Relaxed structures from a DFT study of these cases:
- Sn on In's site with added H near the interface of amorphous Al2O3 on amorphous In3GaZn2O8
- Sn on In's site near the interface of amorphous Al2O3 on amorphous In3GaZn2O8

They can include metastable forms and reference structures, such as a clean host or a free molecule. Learned potentials proposed many of the starting structures, and made any amorphous part.

A periodic cell (Al52Ga10HIn29O158SnZn20, charge +2), relaxed in HSE06:
271
Lattice="11 0 0 0 11 0 0 0 26.1985" pbc="T T T"
O 0.33 10.062 0.202
O 7.53 9.47 0.254
In 8.259 3.52 0.392
In 2.582 3.771 0.644
O 5.543 7.178 0.622
Zn 6.909 0.231 0.794
Zn 3.595 0.354 0.761
O 9.239 5.175 1.029
Ga 5.746 5.296 1.046
In 3.476 7.469 1.087
O 1.323 7.712 1.142
In 9.379 9.101 1.077
O 5.993 3.206 1.152
O 3.873 5.229 1.42
In 0.1 6.017 1.403
Zn 0.071 2.446 1.594
O 9.203 2.264 1.715
O 3.275 9.685 1.739
O 3.314 2.053 1.915
Zn 1.337 9.706 1.935
O 1.052 4.005 2.275
O 5.862 0.14 2.448
O 9.456 7.502 2.413
O 0.873 0.81 2.552
O 8.866 10.508 2.586
Zn 8.464 5.741 2.715
In 5.359 2.146 2.786
O 6.522 5.665 2.775
O 3.944 7.282 3.149
Ga 2.354 1.538 3.449
Zn 4.135 5.19 3.407
Ga 10.345 0.117 3.474
Zn 8.898 2.733 3.535
O 0.58 6.526 3.629
O 0.256 9.458 3.627
In 4.29 9.47 3.551
O 7.175 1.99 3.947
O 9.449 4.518 4.032
Ga 10.212 7.757 4.106
In 7.277 10.715 4.134
O 4.716 3.518 4.225
O 6.144 8.957 4.227
O 3.539 0.366 4.289
In 0.651 4.465 4.317
Zn 2.337 7.118 4.27
O 10.047 1.484 4.622
In 6.42 6.922 4.571
O 2.674 5.288 4.84
O 1.777 2.584 4.858
O 8.537 7.151 5.012
O 2.975 8.711 5.22
Zn 1.207 9.489 5.353
In 6.363 2.899 5.624
O 8.802 10.184 5.615
O 6.861 5.002 5.704
O 10.833 8.134 5.9
Zn 4.356 0.529 6.026
O 6.382 0.531 5.992
In 8.963 5.044 6.045
In 3.189 3.81 6.093
O 0.093 4.86 6.32
O 5.236 6.991 6.317
In 9.142 1.06 6.474
Zn 1.19 1.565 6.468
O 4.586 2.393 6.646
O 8.164 2.978 6.79
In 8.855 8.428 6.807
O 1.281 10.649 6.839
Zn 0.389 6.603 7.042
In 3.903 8.297 7.092
Zn 5.87 5.477 7.323
O 10.658 1.842 7.552
O 4.359 10.342 7.633
O 2.162 2.837 7.683
O 9.349 6.486 7.652
O 1.788 7.806 7.859
O 7.205 8.838 8.028
In 6.46 10.831 7.99
O 4.225 4.703 8.138
Ga 0.932 9.508 8.195
O 8.361 0.604 8.429
In 4.025 2.59 8.705
In 7.822 2.81 8.875
O 10.198 9.251 8.858
O 5.968 1.738 8.982
In 0.416 3.024 8.989
O 6.873 4.864 8.973
O 4.373 8.073 9.199
Zn 8.689 5.649 9.258
O 9.546 3.907 9.696
Zn 2.325 7.57 9.773
In 6.535 8.158 9.84
O 1.83 9.748 9.804
In 3.937 10.161 9.81
O 3.295 1.164 10.06
In 4.899 5.23 10.055
In 9.331 0.129 10.176
O 1.835 3.688 10.341
Ga 10.168 8.108 10.359
O 6.017 10.142 10.372
O 10.866 1.451 10.456
O 8.516 7.237 10.461
O 0.566 6.971 10.595
Zn 1.505 0.49 10.683
O 4.692 3.322 10.845
O 8.05 1.781 10.892
Zn 6.054 1.78 10.973
O 3.234 6.317 10.991
O 5.995 6.599 11.207
Ga 3.005 2.741 11.549
In 1.469 5.302 11.627
O 9.868 9.543 11.583
In 9.441 3.05 11.793
O 3.644 9.475 11.966
Zn 7.838 6.416 12.167
In 4.402 7.46 12.336
O 2.103 1.317 12.364
Zn 5.486 10.32 12.433
O 10.88 4.351 12.56
O 7.968 4.527 12.567
O 5.414 1.185 12.69
O 2.85 4.138 12.788
H 5.399 3.876 13.014
O 6.068 8.579 12.969
O 10.022 1.557 13.347
Ga 9.914 8.959 13.35
O 8.517 7.702 13.591
In 2.405 9.411 13.639
Ga 0.843 1.402 13.657
O 0.559 8.21 13.753
O 5.533 3.795 13.97
O 3.279 7.496 14.017
Ga 5.947 1.886 14.261
Al 0.082 4.234 14.293
Al 7.733 4.212 14.272
Zn 3.526 4.432 14.48
O 7.664 2.467 14.594
O 1.237 10.855 14.559
Sn 7.064 8.675 14.661
O 0.945 2.809 14.808
O 1.212 5.457 14.791
O 9.388 9.95 14.843
O 6.473 10.569 14.789
O 9.466 4.569 14.958
Al 0.764 7.112 15.135
In 9.145 1.114 15.26
O 7.239 5.617 15.327
O 3.113 9.438 15.666
O 4.006 5.817 15.861
O 10.143 7.272 15.911
Al 3.611 7.676 15.87
O 5.648 7.713 15.86
O 5.247 1.605 15.973
Al 8.931 5.959 15.969
O 2.96 3.57 16.286
Al 1.833 10.507 16.273
Al 6.18 0.131 16.442
Al 5.721 5.849 16.365
O 1.92 7.121 16.437
Al 9.736 8.996 16.351
Al 1.186 2.624 16.609
Al 2.158 5.268 16.593
O 7.988 8.519 16.554
O 10.345 2.065 16.73
O 7.882 0.412 16.867
O 2.062 1.129 16.864
O 0.276 9.723 16.934
Al 4.469 2.897 16.993
O 0.538 4.293 17.107
O 5.705 4.184 17.166
O 5.481 9.845 17.396
Al 9.754 3.568 17.491
O 8.845 5.138 17.512
Al 6.459 8.261 17.52
O 8.007 2.891 17.886
O 6.588 6.423 17.917
O 3.95 7.767 17.862
Al 7.221 4.46 18.106
O 2.577 10.241 18.187
Al 7.92 1.247 18.422
O 2.482 5.322 18.361
Al 4.081 9.422 18.375
O 4.167 2.049 18.472
Al 2.51 1.116 18.729
Al 0.824 9.623 18.679
O 1.39 2.573 18.751
Al 2.699 6.972 18.871
O 6.428 0.618 19.142
Al 1.09 4.395 19.081
O 1.323 8.015 19.174
O 6.793 8.546 19.245
O 10.164 3.492 19.253
O 10.131 9.107 19.25
O 9.329 0.893 19.413
O 0.005 5.764 19.452
O 0.798 0.221 19.552
Al 10.876 1.858 19.573
Al 7.184 6.811 19.698
O 7.455 4.796 19.85
Al 10.649 7.452 19.91
Al 5.047 1.571 19.983
Al 9.403 5.066 19.983
O 8.898 6.835 20.01
O 4.504 9.395 20.142
Al 6.347 10.002 20.312
Al 9.463 10.348 20.279
O 3.33 0.891 20.399
O 3.416 6.79 20.488
O 1.836 4.311 20.862
O 5.903 6.422 20.877
O 5.891 2.868 20.965
O 7.947 10.222 21.065
O 0.456 1.913 21.279
Al 6.088 4.67 21.34
Al 4.786 7.787 21.279
O 5.55 0.404 21.381
Al 0.943 0.2 21.488
Al 3.771 10.504 21.493
Al 2.915 5.525 21.601
O 0.101 7.458 21.626
O 2.062 9.835 21.55
O 9.792 4.673 21.652
O 10.4 10.411 21.739
O 6.126 8.829 21.946
Al 1.368 3.125 22.085
O 4.327 4.606 22.203
Al 6.481 1.715 22.311
Al 1.662 8.168 22.382
Al 0.069 5.784 22.531
O 3.591 8.261 22.57
O 8.14 2.311 22.696
Al 7.516 9.595 22.659
O 7.145 4.872 22.836
O 1.85 6.317 22.759
O 2.745 2.44 23.014
Al 8.781 4.11 22.991
O 0.615 4.071 23.317
O 3.956 10.933 23.291
O 1.002 0.428 23.43
Al 10.409 9.995 23.435
Al 4.118 3.434 23.522
O 8.933 8.91 23.47
O 6.997 0.102 23.561
O 5.558 2.413 23.69
O 9.79 5.902 23.786
Al 2.63 0.882 23.881
O 0.705 8.807 23.858
O 4.963 6.437 24.105
Al 6.513 5.772 24.246
Al 4.101 7.907 24.205
Al 8.52 1.513 24.259
Al 5.383 10.811 24.343
Al 9.205 7.393 24.423
O 9.807 0.326 24.555
O 9.322 3.366 24.601
O 7.511 7.127 24.84
O 5.346 9.104 24.802
Al 0.058 3.84 24.95
Al 0.508 0.599 25.348
O 3.993 3.402 25.305
O 2.78 8.05 25.344
O 2.325 0.62 25.552
Al 5.671 2.597 25.593
O 6.58 4.624 25.591
Al 0.98 8.409 25.62
O 7.441 1.798 25.651
O 5.171 0.768 25.828
O 0.429 2.32 25.84
O 10.22 7.783 25.804
Al 6.503 8.219 25.816
O 1.006 4.928 25.968

A periodic cell (Al52Ga10HIn29O158SnZn20, charge +2), relaxed in HSE06:
271
Lattice="11 0 0 0 11 0 0 0 26.1985" pbc="T T T"
O 7.529 9.47 0.238
O 0.317 10.059 0.201
In 8.236 3.528 0.386
In 2.572 3.75 0.646
O 5.519 7.177 0.591
Zn 6.913 0.23 0.781
Zn 3.588 0.336 0.756
O 9.239 5.169 1.01
Ga 5.728 5.297 1.027
In 9.381 9.104 1.05
O 5.987 3.202 1.129
In 3.461 7.468 1.09
O 1.313 7.715 1.136
O 3.858 5.222 1.412
In 0.094 6.017 1.393
Zn 0.055 2.425 1.601
O 9.184 2.255 1.69
O 3.263 9.671 1.74
O 3.294 2.03 1.916
Zn 1.324 9.709 1.943
O 1.052 3.974 2.276
O 5.846 0.134 2.421
O 9.469 7.499 2.373
O 0.859 0.795 2.559
O 8.856 10.5 2.566
O 6.524 5.663 2.732
Zn 8.463 5.744 2.697
In 5.345 2.136 2.753
O 3.929 7.264 3.158
Zn 4.084 5.155 3.4
Ga 10.323 0.097 3.481
Ga 2.336 1.532 3.467
Zn 8.872 2.72 3.511
O 0.568 6.504 3.607
O 0.25 9.449 3.64
In 4.25 9.449 3.568
O 7.155 1.975 3.926
O 9.435 4.502 4.003
Ga 10.211 7.747 4.072
In 7.249 10.711 4.107
O 4.694 3.493 4.19
O 6.118 8.95 4.211
O 3.493 0.329 4.299
In 0.632 4.439 4.309
Zn 2.311 7.098 4.274
In 6.377 6.903 4.518
O 10.036 1.49 4.599
O 2.647 5.263 4.836
O 1.759 2.564 4.892
O 8.511 7.137 4.938
O 2.911 8.688 5.239
Zn 1.159 9.493 5.406
In 6.303 2.888 5.586
O 8.797 10.197 5.563
O 6.833 4.996 5.651
O 10.794 8.114 5.885
Zn 4.333 0.493 6.024
O 6.352 0.519 5.975
In 8.933 5.017 6.011
In 3.131 3.831 6.158
O 0.064 4.869 6.295
O 5.185 6.958 6.256
In 9.133 1.072 6.446
Zn 1.148 1.572 6.522
O 4.528 2.366 6.62
O 8.103 2.974 6.736
In 8.803 8.404 6.703
O 1.156 10.641 6.916
Zn 0.335 6.596 7.049
In 3.86 8.233 7.087
Zn 5.85 5.471 7.276
O 10.585 1.999 7.511
O 9.286 6.48 7.607
O 4.356 10.262 7.602
O 2.122 2.825 7.749
O 1.72 7.771 7.91
O 7.196 8.805 7.939
O 4.169 4.687 8.043
In 6.448 10.799 7.968
Ga 0.891 9.48 8.281
O 8.343 0.603 8.377
In 4.007 2.521 8.686
In 7.761 2.808 8.802
O 6.807 4.883 8.932
O 5.956 1.716 8.978
O 10.171 9.253 8.988
In 0.389 3.041 9.052
Zn 8.619 5.688 9.216
O 4.402 7.948 9.156
O 9.447 3.933 9.655
In 6.547 8.075 9.736
Zn 2.171 7.522 9.848
In 3.963 10.045 9.79
O 3.328 1.01 9.927
O 1.842 9.643 9.88
In 4.715 5.279 9.969
In 9.338 0.12 10.11
O 6.072 10.05 10.287
O 10.917 1.371 10.357
O 1.741 3.852 10.412
O 8.462 7.228 10.516
Ga 10.098 8.148 10.528
Zn 1.587 0.515 10.625
O 4.558 3.326 10.725
O 0.439 6.95 10.731
O 8.002 1.755 10.851
Zn 5.954 1.814 10.97
O 3.144 6.338 11.042
O 5.936 6.54 11.128
Ga 2.935 2.948 11.589
In 9.175 3.185 11.671
O 9.774 9.632 11.66
In 1.335 5.369 11.874
O 3.821 9.45 11.971
Zn 7.66 6.375 12.154
O 2.181 1.416 12.289
In 4.475 7.43 12.308
Zn 5.72 10.228 12.339
O 10.872 3.706 12.541
O 7.912 4.544 12.646
O 5.51 1.073 12.668
O 2.827 4.214 12.921
O 6.324 8.471 12.932
Ga 10.381 9.952 13.399
O 10.283 0.816 13.528
Ga 1.026 1.512 13.664
H 9.295 7.534 13.744
In 2.639 9.46 13.673
O 0.616 8.592 13.786
O 0.592 5.795 13.86
O 8.423 7.166 13.916
O 3.4 7.492 13.995
Ga 5.984 1.817 14.25
O 5.685 3.664 14.22
Al 10.926 4.214 14.211
Al 7.49 4.089 14.316
O 7.803 2.293 14.423
Zn 3.903 4.345 14.43
O 1.575 10.983 14.56
Sn 7.142 8.655 14.727
O 0.92 2.895 14.821
O 6.42 10.482 14.843
Al 0.702 7.172 14.896
O 9.215 9.762 14.852
O 9.412 4.418 15.078
In 9.173 1.078 15.384
O 7.196 5.494 15.44
O 3.127 9.328 15.745
Al 3.626 7.58 15.847
O 4.065 5.752 15.907
Al 8.899 5.946 15.894
O 10.186 7.234 15.866
O 5.687 7.672 15.898
O 5.306 1.536 16.011
O 1.904 6.827 16.105
O 3.028 3.516 16.294
Al 1.914 10.5 16.295
Al 5.747 5.801 16.449
Al 9.762 8.901 16.367
Al 6.189 0.071 16.491
Al 1.241 2.643 16.61
O 8.03 8.433 16.631
Al 2.358 5.18 16.697
O 10.408 2.069 16.766
O 7.9 0.361 16.909
O 2.075 1.128 16.89
O 0.291 9.725 16.875
Al 4.542 2.84 17.002
O 0.637 4.346 16.996
O 5.7 4.158 17.305
Al 9.792 3.644 17.379
O 5.493 9.781 17.444
O 8.877 5.204 17.523
Al 6.496 8.22 17.556
O 8.056 2.903 17.807
O 3.843 7.709 17.843
O 6.579 6.406 17.985
Al 7.271 4.463 18.118
O 2.582 10.23 18.181
Al 7.924 1.281 18.422
O 2.521 5.315 18.44
Al 4.061 9.362 18.361
O 4.169 2.012 18.481
Al 0.82 9.638 18.647
Al 2.518 1.121 18.735
O 1.42 2.608 18.736
Al 2.688 6.96 18.966
O 6.435 0.633 19.125
Al 1.092 4.399 19.115
O 1.31 8.018 19.128
O 10.209 3.534 19.172
O 10.131 9.126 19.221
O 6.811 8.528 19.279
O 9.329 0.925 19.413
O 0.032 5.787 19.446
O 0.801 0.242 19.505
Al 10.88 1.883 19.515
Al 7.198 6.796 19.733
O 7.496 4.775 19.867
Al 10.647 7.467 19.903
Al 5.044 1.557 19.988
Al 9.426 5.074 19.956
O 8.914 6.841 20.03
O 4.498 9.361 20.133
Al 6.343 9.991 20.304
Al 9.455 10.367 20.257
O 3.311 0.882 20.416
O 3.408 6.794 20.555
O 1.822 4.327 20.895
O 5.902 6.398 20.89
O 5.896 2.849 20.968
O 7.944 10.236 21.052
O 0.451 1.925 21.236
Al 6.097 4.645 21.344
Al 4.804 7.775 21.316
Al 0.948 0.212 21.446
O 5.545 0.381 21.363
O 2.042 9.826 21.518
Al 3.76 10.475 21.487
O 9.822 4.656 21.624
O 0.127 7.46 21.611
Al 2.917 5.514 21.656
O 10.405 10.419 21.707
O 6.141 8.819 21.948
Al 1.346 3.116 22.091
O 4.329 4.582 22.214
Al 6.492 1.689 22.312
Al 1.666 8.178 22.386
Al 0.077 5.782 22.519
O 3.592 8.307 22.576
Al 7.524 9.605 22.649
O 8.147 2.316 22.689
O 7.153 4.868 22.832
O 1.851 6.327 22.796
O 2.727 2.432 23.012
Al 8.8 4.13 22.977
O 0.607 4.069 23.326
O 3.949 10.934 23.278
O 0.989 0.433 23.399
Al 10.422 10.018 23.409
O 6.984 0.103 23.54
Al 4.112 3.404 23.52
O 8.947 8.924 23.451
O 5.552 2.389 23.683
O 9.764 5.905 23.742
Al 2.615 0.869 23.866
O 0.71 8.826 23.85
O 4.97 6.465 24.042
Al 6.509 5.782 24.226
Al 4.097 7.924 24.207
Al 8.544 1.549 24.258
Al 5.376 10.819 24.331
Al 9.201 7.4 24.398
O 9.81 0.336 24.546
O 9.326 3.369 24.596
O 7.507 7.138 24.823
O 5.338 9.116 24.802
Al 0.06 3.83 24.961
O 3.985 3.389 25.3
O 2.773 8.047 25.341
Al 0.502 0.592 25.351
O 2.317 0.591 25.536
O 7.437 1.8 25.634
Al 5.663 2.583 25.581
O 6.564 4.639 25.576
Al 0.976 8.409 25.611
O 5.163 0.765 25.823
O 0.438 2.312 25.844
O 10.222 7.776 25.776
Al 6.497 8.224 25.805
O 1.004 4.923 25.971

A periodic cell (Al52Ga10HIn29O158SnZn20, charge +1, net moment 1 μB), relaxed in HSE06:
271
Lattice="11 0 0 0 11 0 0 0 26.1985" pbc="T T T"
O 0.321 10.058 0.213
O 7.53 9.469 0.252
In 8.237 3.527 0.397
O 5.521 7.175 0.609
In 2.569 3.748 0.661
Zn 6.925 0.231 0.808
Zn 3.597 0.337 0.779
O 9.234 5.174 1.019
Ga 5.727 5.293 1.046
O 5.983 3.2 1.146
In 3.46 7.463 1.103
In 9.38 9.105 1.072
O 1.312 7.713 1.15
O 3.857 5.219 1.422
In 0.09 6.018 1.414
Zn 0.05 2.418 1.618
O 9.18 2.258 1.704
O 3.263 9.669 1.75
O 3.292 2.035 1.925
Zn 1.326 9.716 1.955
O 1.046 3.97 2.283
O 5.844 0.134 2.433
O 9.455 7.499 2.391
O 0.856 0.793 2.571
O 8.846 10.512 2.57
Zn 8.454 5.745 2.708
In 5.343 2.135 2.775
O 6.518 5.666 2.75
O 3.922 7.26 3.16
Zn 4.103 5.165 3.419
Ga 10.313 0.097 3.498
Ga 2.333 1.537 3.476
Zn 8.864 2.725 3.526
O 0.557 6.502 3.612
O 0.235 9.447 3.633
In 4.251 9.447 3.578
O 7.153 1.976 3.941
O 9.431 4.507 4.007
Ga 10.194 7.742 4.094
In 7.242 10.71 4.133
O 4.703 3.499 4.198
O 6.12 8.943 4.209
O 3.5 0.339 4.292
In 0.633 4.434 4.314
Zn 2.305 7.097 4.278
O 10.037 1.5 4.605
In 6.394 6.907 4.557
O 2.646 5.266 4.836
O 1.758 2.57 4.894
O 8.514 7.149 4.969
O 2.92 8.693 5.221
Zn 1.165 9.491 5.382
In 6.299 2.884 5.612
O 8.809 10.197 5.562
O 6.833 4.997 5.664
O 10.809 8.113 5.883
Zn 4.306 0.511 6.035
O 6.33 0.521 5.974
In 8.933 5.01 6.02
In 3.113 3.857 6.188
O 0.075 4.851 6.294
O 5.161 6.945 6.265
In 9.13 1.073 6.454
Zn 1.152 1.576 6.527
O 4.51 2.383 6.627
O 8.11 2.967 6.746
In 8.84 8.427 6.773
O 1.206 10.645 6.878
Zn 0.346 6.585 7.044
In 3.859 8.253 7.09
Zn 5.837 5.463 7.293
O 10.596 1.931 7.548
O 9.313 6.455 7.596
O 4.323 10.283 7.6
O 2.1 2.838 7.746
O 1.746 7.774 7.869
O 7.15 8.805 7.913
In 6.415 10.8 7.975
O 4.145 4.702 8.062
Ga 0.907 9.482 8.234
O 8.321 0.582 8.364
In 3.975 2.529 8.702
In 7.762 2.787 8.838
O 10.153 9.21 8.826
O 6.796 4.827 8.911
O 5.931 1.715 8.96
In 0.359 3.036 9.079
Zn 8.629 5.591 9.176
O 4.362 8 9.17
O 9.436 3.861 9.678
In 6.506 8.107 9.744
Zn 2.199 7.54 9.815
In 3.941 10.078 9.819
O 3.275 1.028 9.941
O 1.81 9.655 9.854
In 4.719 5.241 10.002
In 9.31 0.107 10.092
O 8.415 7.215 10.303
O 6.042 10.094 10.287
O 10.872 1.374 10.393
O 1.786 3.824 10.374
Ga 10.059 8.082 10.362
O 0.444 6.942 10.617
Zn 1.537 0.494 10.656
O 4.555 3.296 10.736
O 7.971 1.688 10.851
Zn 5.945 1.774 10.953
O 3.147 6.363 11.039
O 5.936 6.516 11.098
O 9.807 9.584 11.505
Ga 2.921 2.916 11.601
In 9.251 2.921 11.845
In 1.342 5.382 11.81
Zn 7.767 6.309 11.983
O 3.793 9.491 12.005
O 2.125 1.405 12.308
In 4.475 7.453 12.299
O 10.861 3.948 12.419
Zn 5.682 10.27 12.456
O 7.947 4.511 12.597
O 5.449 1.143 12.685
O 6.344 8.447 12.793
O 2.84 4.241 12.88
O 9.241 7.334 13.007
H 9.926 6.68 13.217
Ga 10.041 9.071 13.259
O 10.061 1.392 13.353
Ga 0.883 1.483 13.626
In 2.583 9.503 13.695
O 0.706 8.493 13.802
O 0.643 5.806 13.888
O 3.467 7.543 14.037
Al 10.94 4.227 14.137
Ga 5.902 1.992 14.216
O 5.664 3.839 14.223
Al 7.506 4.185 14.276
Zn 3.858 4.473 14.406
O 7.702 2.392 14.47
O 1.435 0.007 14.578
Sn 7.053 8.558 14.691
O 0.963 2.942 14.752
O 9.379 9.887 14.785
O 6.293 10.39 14.756
O 9.426 4.48 15.008
Al 0.725 7.144 14.955
In 9.151 1.102 15.233
O 7.269 5.665 15.373
O 10.127 7.268 15.809
O 3.056 9.362 15.769
O 5.252 1.559 15.947
O 4.067 5.775 15.949
Al 3.621 7.617 15.89
Al 8.963 5.91 15.971
O 5.633 7.697 15.992
O 1.902 6.824 16.175
O 3.028 3.531 16.297
Al 9.74 8.975 16.315
Al 1.831 10.535 16.296
Al 6.14 0.064 16.366
Al 5.78 5.845 16.439
Al 1.225 2.655 16.517
O 10.394 2.077 16.686
Al 2.382 5.177 16.741
O 8.059 8.576 16.725
O 7.835 0.421 16.798
O 2.045 1.157 16.908
O 0.269 9.725 16.929
Al 4.55 2.861 16.979
O 0.652 4.319 17.061
O 5.748 4.173 17.248
Al 9.787 3.567 17.444
O 8.894 5.146 17.548
O 5.483 9.841 17.453
Al 6.527 8.283 17.576
O 8.053 2.882 17.861
O 3.821 7.749 17.878
O 6.627 6.419 17.987
Al 7.272 4.444 18.146
O 2.566 10.266 18.22
Al 7.917 1.228 18.372
Al 4.054 9.404 18.374
O 4.201 2.035 18.47
O 2.538 5.313 18.483
Al 2.53 1.147 18.74
Al 0.812 9.636 18.687
O 1.424 2.591 18.84
Al 2.69 6.97 18.991
Al 1.098 4.383 19.126
O 6.461 0.62 19.172
O 10.199 3.504 19.221
O 1.309 8.013 19.163
O 6.792 8.537 19.313
O 10.141 9.111 19.292
O 9.33 0.894 19.381
O 0.026 5.77 19.461
O 0.78 0.223 19.578
Al 10.885 1.862 19.575
Al 7.198 6.805 19.738
O 7.489 4.771 19.89
Al 10.649 7.456 19.928
Al 5.065 1.564 19.986
Al 9.427 5.061 19.985
O 8.913 6.826 20.052
O 4.498 9.381 20.157
Al 6.348 10.012 20.324
Al 9.461 10.368 20.285
O 3.34 0.899 20.412
O 3.41 6.8 20.581
O 1.814 4.339 20.932
O 5.905 6.407 20.903
O 5.894 2.861 20.982
O 7.949 10.238 21.081
O 0.427 1.916 21.303
Al 4.805 7.791 21.325
O 5.55 0.396 21.394
Al 6.1 4.655 21.358
Al 0.93 0.203 21.492
Al 3.766 10.502 21.497
O 0.137 7.443 21.637
O 2.052 9.842 21.563
O 9.823 4.652 21.654
Al 2.919 5.521 21.682
O 10.387 10.421 21.757
O 6.136 8.827 21.98
Al 1.347 3.118 22.115
O 4.332 4.586 22.235
Al 6.489 1.704 22.32
Al 1.673 8.175 22.412
Al 0.088 5.775 22.548
O 3.593 8.298 22.598
O 8.144 2.314 22.707
Al 7.526 9.603 22.671
O 7.155 4.869 22.85
O 1.86 6.327 22.834
O 2.73 2.425 23.029
Al 8.797 4.121 23
O 3.954 10.935 23.299
O 0.989 0.424 23.448
O 0.615 4.069 23.355
Al 4.112 3.403 23.535
O 8.94 8.913 23.482
Al 10.412 10.005 23.45
O 6.999 0.104 23.572
O 5.556 2.393 23.7
O 9.773 5.9 23.772
Al 2.62 0.866 23.895
O 0.706 8.816 23.872
O 4.968 6.459 24.075
Al 6.508 5.777 24.247
Al 4.1 7.92 24.226
Al 8.522 1.522 24.271
Al 5.383 10.816 24.35
Al 9.201 7.39 24.425
O 9.802 0.329 24.576
O 9.322 3.366 24.616
O 7.508 7.129 24.848
O 5.341 9.114 24.821
Al 0.053 3.833 24.983
O 3.983 3.386 25.314
Al 0.505 0.594 25.366
O 2.775 8.05 25.358
O 2.322 0.601 25.566
Al 5.66 2.582 25.601
O 6.563 4.631 25.593
Al 0.977 8.406 25.632
O 7.433 1.797 25.656
O 5.164 0.764 25.837
O 10.22 7.776 25.8
Al 6.498 8.221 25.825
O 0.435 2.313 25.862
O 1 4.926 25.991
